Relaxed point defects in Hf5Cu3Pt2Sn2In3 (P63mc)

Each is one defect in a periodic cell, named by the atoms that it adds and removes. Nearby atoms may have rearranged, and its site needn't be the most stable one. Unless it was free, the lattice is the bulk crystal's, which may come from another functional.

One Cu vacancy (Cu23Hf40In24Pt16Sn16), relaxed in r2SCAN+rVV10:
119
Lattice="-8.815 0 0 4.4075 -7.634 0 0 0 33.8399" pbc="T T T"
In -2.309 -6.301 1.608
In 2.309 -6.301 1.608
In -4.407 -2.666 1.608
In 0 -2.545 1.587
Cu 0 -5.118 2.115
Cu -6.586 -1.258 2.115
Cu -2.229 -1.258 2.115
Hf -4.407 0 3.226
Hf -4.407 -7.632 3.265
Hf -6.61 -3.818 3.265
Hf -2.205 -3.818 3.265
Sn -4.407 -5.089 4.686
Sn 0 -5.095 4.786
Sn -6.607 -1.27 4.786
Sn -2.208 -1.27 4.786
Pt -2.215 -6.355 5.622
Pt 2.215 -6.355 5.622
Pt -4.407 -2.557 5.622
Pt 0 -2.545 5.61
Hf -4.407 -7.628 6.673
Hf -6.606 -3.82 6.673
Hf -2.209 -3.82 6.673
Hf -4.407 0 6.669
In -2.204 -6.362 8.379
In 2.204 -6.362 8.379
In -4.407 -2.544 8.379
In 0 -2.545 8.372
Cu -4.407 -5.089 8.985
Cu 0 -5.089 8.983
Cu -6.612 -1.273 8.983
Cu -2.203 -1.273 8.983
Hf -2.202 -3.816 10.054
Hf 2.202 -3.816 10.054
Hf -4.407 0 10.052
Hf 0 -0.002 10.054
In -4.407 -5.089 11.638
In 0 -5.09 11.639
In -6.611 -1.272 11.639
In -2.204 -1.272 11.639
Cu -2.204 -6.362 12.228
Cu 2.204 -6.362 12.228
Cu -4.407 -2.545 12.228
Cu 0 -2.545 12.227
Hf -2.204 -3.817 13.376
Hf 2.204 -3.817 13.376
Hf -4.407 0 13.377
Hf 0 0 13.376
Sn -2.204 -6.362 14.906
Sn 2.204 -6.362 14.906
Sn -4.407 -2.545 14.906
Sn 0 -2.545 14.906
Pt -4.407 -5.089 15.75
Pt 0 -5.089 15.751
Pt -6.611 -1.272 15.751
Pt -2.204 -1.272 15.751
Hf -2.204 -3.817 16.804
Hf 2.204 -3.817 16.804
Hf -4.407 0 16.804
Hf 0 0 16.804
In -4.407 -5.089 18.497
In 0 -5.089 18.497
In -6.611 -1.272 18.497
In -2.204 -1.272 18.497
Cu -2.204 -6.362 19.086
Cu 2.204 -6.362 19.086
Cu -4.407 -2.545 19.086
Cu 0 -2.545 19.086
Hf -2.204 -3.817 20.194
Hf 2.204 -3.817 20.194
Hf -4.407 0 20.194
Hf 0 0 20.194
Sn -2.204 -6.362 21.744
Sn 2.204 -6.362 21.744
Sn -4.407 -2.545 21.744
Sn 0 -2.545 21.743
Pt -4.407 -5.089 22.565
Pt 0 -5.089 22.565
Pt -6.611 -1.272 22.565
Pt -2.204 -1.272 22.565
Hf -2.204 -3.817 23.636
Hf 2.204 -3.817 23.636
Hf -4.407 0 23.635
Hf 0 0 23.636
In -4.407 -5.089 25.331
In 0 -5.09 25.331
In -6.611 -1.272 25.331
In -2.204 -1.272 25.331
Cu -2.204 -6.362 25.922
Cu 2.204 -6.362 25.922
Cu -4.407 -2.545 25.922
Cu 0 -2.545 25.921
Hf -2.203 -3.816 27.003
Hf 2.203 -3.816 27.003
Hf -4.407 0 27.003
Hf 0 -0.001 27.003
In -2.205 -6.361 28.583
In 2.205 -6.361 28.583
In -4.407 -2.546 28.583
In 0 -2.545 28.583
Cu -4.407 -5.089 29.169
Cu 0 -5.09 29.159
Cu -6.61 -1.272 29.159
Cu -2.205 -1.272 29.159
Hf -2.2 -3.815 30.321
Hf 2.2 -3.815 30.321
Hf -4.407 0 30.317
Hf 0 -0.004 30.321
Sn 0 -5.103 31.845
Sn -6.599 -1.265 31.845
Sn -2.216 -1.265 31.845
Sn -4.407 -5.089 31.853
Pt 0 -2.545 32.642
Pt -2.205 -6.361 32.695
Pt 2.205 -6.361 32.695
Pt -4.407 -2.546 32.695
Hf -2.184 -3.805 33.732
Hf 2.184 -3.805 33.732
Hf 0 -0.023 33.732
Hf -4.407 0 33.806
